Relaxed structures: Pm-3m VTc(110) on I-42d AgGaSe2(101)

6 cells of VTc(110) on 2 of AgGaSe2(101), with [001] along [010]; the film is strained by −0.4% and −2.0% in the plane and +1.3% along its normal. The learned potential PET-MAD placed the film on the substrate, for up to three pairs of terminations. DFT then relaxed up to 6 Å on each side of the interface, with the rest of the substrate held and the rest of the film rigid, and the same atoms of each slab alone.

The interface (20 Ag, 20 Ga, 40 Se, 36 Tc and 36 V atoms), relaxed in r2SCAN+rVV10:
152
Lattice="5.9815 0 0 0 12.4817 0 0 0 50.4" pbc="T T F"
Se 3.884 0.16 6.575
Se 0.893 6.401 6.575
Ag 2.8 4.954 7.121
Ag 5.791 11.195 7.121
Ag 5.674 1.465 7.909
Ag 2.684 7.706 7.909
Se 4.622 3.883 8.401
Se 1.631 10.124 8.401
Ga 0.081 5.856 8.737
Ga 3.072 12.097 8.737
Se 1.711 1.488 9.51
Se 4.702 7.729 9.51
Ga 2.996 3.444 10.151
Ga 0.005 9.684 10.151
Se 1.492 5.259 10.636
Se 4.483 11.5 10.636
Ag 0 1.016 11.456
Ag 2.991 7.256 11.456
Se 4.302 2.934 12.113
Se 1.311 9.175 12.113
Ag 0 4.853 12.769
Ag 2.991 11.094 12.769
Se 1.495 0.619 13.587
Se 4.486 6.859 13.587
Ga 2.991 2.449 14.082
Ga 0 8.69 14.082
Se 1.679 4.367 14.738
Se 4.67 10.608 14.738
Ga 0 0.045 15.394
Ga 2.991 6.286 15.394
Se 4.486 1.875 15.889
Se 1.495 8.116 15.889
Ag 0 3.882 16.706
Ag 2.991 10.123 16.706
Se 4.302 5.801 17.363
Se 1.311 12.041 17.363
Ag 2.991 1.478 18.019
Ag 0 7.719 18.019
Se 1.495 3.485 18.837
Se 4.486 9.726 18.837
Ga 2.991 5.315 19.331
Ga 0 11.556 19.331
Se 4.67 0.993 19.988
Se 1.679 7.234 19.988
Ga 0 2.912 20.644
Ga 2.991 9.152 20.644
Se 4.486 4.742 21.139
Se 1.495 10.983 21.139
Ag 2.991 0.508 21.956
Ag 0 6.749 21.956
Se 1.311 2.426 22.613
Se 4.302 8.667 22.613
Ag 2.991 4.345 23.269
Ag 0 10.586 23.269
Se 4.486 0.111 24.087
Se 1.495 6.352 24.087
Ga 0 1.941 24.581
Ga 2.991 8.182 24.581
Se 4.67 3.86 25.238
Se 1.679 10.1 25.238
Ga 0 5.778 25.894
Ga 2.991 12.019 25.894
Se 1.495 1.368 26.389
Se 4.486 7.609 26.389
Ag 5.734 9.822 26.953
Ag 2.849 3.458 27.144
Se 1.525 5.586 27.778
Se 4.146 11.579 27.922
Ag 0.26 0.648 28.606
Se 4.776 2.967 28.972
Ag 3.397 7.473 28.964
Se 1.141 8.933 29.038
Ga 1.992 11.32 29.212
Ga 0.178 4.84 29.576
Se 4.974 6.479 31.011
Ga 4.503 2.774 31.308
Se 1.677 3.766 31.316
Ga 0.391 9.03 31.268
Se 0.304 0.366 31.375
Se 3.325 10.076 31.373
V 0.239 7.293 33.234
Tc 1.717 1.054 33.346
Tc 4.737 1.097 33.293
V 0.236 3.222 33.304
Tc 4.732 5.23 33.278
V 3.222 7.268 33.251
Tc 1.829 9.391 33.294
Tc 4.769 9.419 33.302
V 0.261 11.405 33.299
V 3.242 11.585 33.306
V 3.155 3.154 33.35
Tc 1.75 5.3 33.352
V 0.264 1.079 35.41
Tc 1.732 3.176 35.435
Tc 4.716 3.171 35.425
V 0.251 5.265 35.412
V 3.244 5.261 35.418
Tc 1.758 7.346 35.404
Tc 4.743 7.327 35.384
V 3.262 9.424 35.431
Tc 1.757 11.49 35.417
Tc 4.748 11.497 35.413
V 3.253 1.102 35.47
V 0.272 9.389 35.453
Tc 1.749 1.093 37.559
Tc 4.738 1.094 37.564
V 0.248 3.179 37.563
V 3.243 3.182 37.575
Tc 1.75 5.262 37.553
Tc 4.74 5.261 37.554
V 0.258 7.331 37.57
V 3.249 7.335 37.561
Tc 1.757 9.412 37.56
Tc 4.75 9.412 37.554
V 0.255 11.5 37.564
V 3.247 11.492 37.576
V 0.255 1.095 39.703
V 3.246 1.095 39.703
Tc 1.752 3.175 39.712
Tc 4.742 3.175 39.712
V 0.255 5.255 39.703
V 3.245 5.255 39.703
Tc 1.752 7.336 39.712
Tc 4.742 7.336 39.712
V 0.255 9.416 39.703
V 3.245 9.416 39.703
Tc 1.752 11.496 39.712
Tc 4.742 11.496 39.712
Tc 1.752 1.093 41.825
Tc 4.742 1.093 41.825
V 0.258 3.174 41.839
V 3.248 3.174 41.839
Tc 1.752 5.254 41.825
Tc 4.742 5.254 41.825
V 0.258 7.335 41.839
V 3.248 7.335 41.839
Tc 1.752 9.415 41.825
Tc 4.742 9.415 41.825
V 0.258 11.495 41.839
V 3.248 11.495 41.839
V 0.263 1.094 43.908
V 3.254 1.094 43.908
Tc 1.76 3.172 43.877
Tc 4.75 3.172 43.877
V 0.263 5.254 43.908
V 3.254 5.254 43.908
Tc 1.76 7.333 43.877
Tc 4.75 7.333 43.877
V 0.263 9.415 43.908
V 3.254 9.415 43.908
Tc 1.76 11.494 43.877
Tc 4.75 11.494 43.877

The strained slab of Pm-3m VTc(110) alone (36 Tc and 36 V atoms), relaxed in r2SCAN+rVV10:
72
Lattice="5.9815 0 0 0 12.4817 0 0 0 24" pbc="T T F"
Tc 1.773 1.107 6.713
Tc 4.764 1.107 6.713
V 0.278 3.187 6.712
V 3.268 3.187 6.712
Tc 1.773 5.267 6.713
Tc 4.764 5.267 6.713
V 0.277 7.347 6.712
V 3.268 7.347 6.712
Tc 1.773 9.428 6.713
Tc 4.764 9.428 6.713
V 0.277 11.508 6.712
V 3.268 11.508 6.712
V 0.275 1.107 8.758
V 3.266 1.107 8.758
Tc 1.772 3.187 8.775
Tc 4.762 3.187 8.775
V 0.275 5.267 8.758
V 3.266 5.267 8.758
Tc 1.772 7.347 8.775
Tc 4.762 7.347 8.775
V 0.275 9.428 8.758
V 3.266 9.428 8.758
Tc 1.772 11.508 8.775
Tc 4.762 11.508 8.775
Tc 1.771 1.107 10.911
Tc 4.762 1.107 10.911
V 0.276 3.187 10.921
V 3.267 3.187 10.921
Tc 1.771 5.267 10.911
Tc 4.762 5.267 10.911
V 0.276 7.347 10.921
V 3.267 7.348 10.921
Tc 1.771 9.428 10.911
Tc 4.762 9.428 10.911
V 0.276 11.508 10.921
V 3.267 11.508 10.921
V 0.275 1.107 13.057
V 3.265 1.107 13.057
Tc 1.771 3.187 13.067
Tc 4.762 3.187 13.067
V 0.275 5.267 13.057
V 3.265 5.267 13.057
Tc 1.771 7.348 13.067
Tc 4.762 7.348 13.067
V 0.275 9.428 13.057
V 3.265 9.428 13.057
Tc 1.771 11.508 13.067
Tc 4.762 11.508 13.067
Tc 1.771 1.105 15.179
Tc 4.762 1.105 15.179
V 0.278 3.186 15.194
V 3.268 3.186 15.194
Tc 1.771 5.266 15.179
Tc 4.762 5.266 15.179
V 0.278 7.346 15.194
V 3.268 7.346 15.194
Tc 1.771 9.426 15.179
Tc 4.762 9.426 15.179
V 0.278 11.507 15.194
V 3.268 11.507 15.194
Tc 1.779 3.184 17.232
Tc 4.77 3.184 17.232
Tc 1.779 7.345 17.232
Tc 4.77 7.345 17.232
Tc 1.779 11.505 17.232
Tc 4.77 11.505 17.232
V 0.283 1.106 17.262
V 3.273 1.106 17.262
V 0.283 5.266 17.262
V 3.273 5.266 17.262
V 0.283 9.427 17.262
V 3.273 9.427 17.262

The interface (20 Ag, 20 Ga, 40 Se, 36 Tc and 36 V atoms), relaxed in r2SCAN+rVV10:
152
Lattice="5.9815 0 0 0 12.4817 0 0 0 51.2" pbc="T T F"
Se 4.583 3.966 6.871
Se 1.592 10.207 6.871
Se 1.618 1.597 7.691
Se 4.609 7.838 7.691
Ga 5.629 5.726 7.96
Ga 2.638 11.967 7.96
Ga 2.992 3.384 8.545
Ga 0.001 9.625 8.545
Se 1.634 5.357 9.175
Se 4.625 11.598 9.175
Ag 0.161 1.218 9.846
Ag 3.152 7.459 9.846
Se 4.273 2.935 10.565
Se 1.282 9.176 10.565
Ag 0 4.845 11.185
Ag 2.991 11.086 11.185
Se 1.495 0.619 12.041
Se 4.486 6.859 12.041
Ga 2.991 2.449 12.535
Ga 0 8.69 12.535
Se 1.679 4.367 13.191
Se 4.67 10.608 13.191
Ga 0 0.045 13.848
Ga 2.991 6.286 13.848
Se 4.486 1.875 14.342
Se 1.495 8.116 14.342
Ag 0 3.882 15.16
Ag 2.991 10.123 15.16
Se 4.302 5.801 15.816
Se 1.311 12.041 15.816
Ag 2.991 1.478 16.473
Ag 0 7.719 16.473
Se 1.495 3.485 17.29
Se 4.486 9.726 17.29
Ga 2.991 5.315 17.785
Ga 0 11.556 17.785
Se 4.67 0.993 18.441
Se 1.679 7.234 18.441
Ga 0 2.912 19.098
Ga 2.991 9.152 19.098
Se 4.486 4.742 19.593
Se 1.495 10.983 19.593
Ag 2.991 0.508 20.41
Ag 0 6.749 20.41
Se 1.311 2.426 21.066
Se 4.302 8.667 21.066
Ag 2.991 4.345 21.723
Ag 0 10.586 21.723
Se 4.486 0.111 22.54
Se 1.495 6.352 22.54
Ga 0 1.941 23.035
Ga 2.991 8.182 23.035
Se 4.67 3.86 23.691
Se 1.679 10.1 23.691
Ga 0 5.778 24.348
Ga 2.991 12.019 24.348
Se 1.495 1.368 24.842
Se 4.486 7.609 24.842
Ag 2.991 3.374 25.66
Ag 0 9.615 25.66
Se 1.311 5.293 26.316
Se 4.302 11.534 26.316
Ag 5.964 0.966 26.93
Ag 3.145 7.091 27.066
Se 4.544 2.988 27.771
Se 1.526 9.097 27.789
Ga 2.94 11.015 28.238
Ga 0.044 4.83 28.304
Se 1.612 0.459 28.913
Se 4.643 6.634 29.196
Ga 5.884 8.688 29.542
Ga 3.046 2.331 29.55
Se 4.659 10.726 29.877
Se 1.667 4.279 30.029
Ag 0.754 0.359 31.425
Ag 5.756 3.403 31.504
Ag 3.773 5.448 31.54
Ag 2.678 10.757 31.528
Se 3.918 1.28 31.687
Se 0.904 8.622 31.857
V 2.466 0.714 33.685
Tc 3.995 2.893 33.703
Tc 0.985 11.133 33.74
V 5.476 0.737 33.782
V 2.438 4.886 33.843
V 5.462 4.941 33.814
Tc 0.994 6.905 33.786
V 2.555 9.032 33.816
V 5.404 9.05 33.813
Tc 1.029 2.827 33.877
Tc 3.98 6.981 33.866
Tc 4.029 11.123 33.883
Tc 0.987 0.709 35.876
Tc 3.976 0.762 35.877
V 2.484 2.793 35.891
V 5.48 2.822 35.877
Tc 0.984 4.898 35.938
Tc 3.976 4.881 35.911
V 2.489 6.97 35.903
V 5.48 6.979 35.904
Tc 0.985 9.05 35.886
Tc 3.971 9.058 35.938
V 2.483 11.141 35.864
V 5.478 11.134 35.912
V 2.485 0.73 38.036
V 5.476 0.736 38.036
Tc 0.992 2.804 38.039
Tc 3.983 2.811 38.041
Tc 0.989 6.979 38.049
V 2.487 9.059 38.044
Tc 0.992 11.133 38.037
Tc 3.983 11.146 38.036
V 2.483 4.891 38.054
V 5.474 4.891 38.053
Tc 3.979 6.968 38.053
V 5.475 9.052 38.053
Tc 0.989 0.733 40.194
Tc 3.98 0.733 40.194
V 2.483 2.813 40.184
V 5.474 2.813 40.184
Tc 0.989 4.894 40.194
Tc 3.98 4.894 40.194
V 2.483 6.974 40.184
V 5.474 6.974 40.184
Tc 0.989 9.054 40.194
Tc 3.98 9.054 40.194
V 2.483 11.134 40.184
V 5.474 11.134 40.184
V 2.486 0.732 42.321
V 5.477 0.732 42.321
Tc 0.989 2.812 42.306
Tc 3.98 2.812 42.306
V 2.486 4.893 42.321
V 5.477 4.893 42.321
Tc 0.989 6.973 42.306
Tc 3.98 6.973 42.306
V 2.486 9.053 42.321
V 5.477 9.053 42.321
Tc 0.989 11.133 42.306
Tc 3.98 11.133 42.306
Tc 0.997 0.73 44.359
Tc 3.988 0.73 44.359
V 2.491 2.812 44.389
V 5.482 2.812 44.389
Tc 0.997 4.891 44.359
Tc 3.988 4.891 44.359
V 2.491 6.973 44.389
V 5.482 6.973 44.389
Tc 0.997 9.052 44.359
Tc 3.988 9.052 44.359
V 2.491 11.133 44.389
V 5.482 11.133 44.389
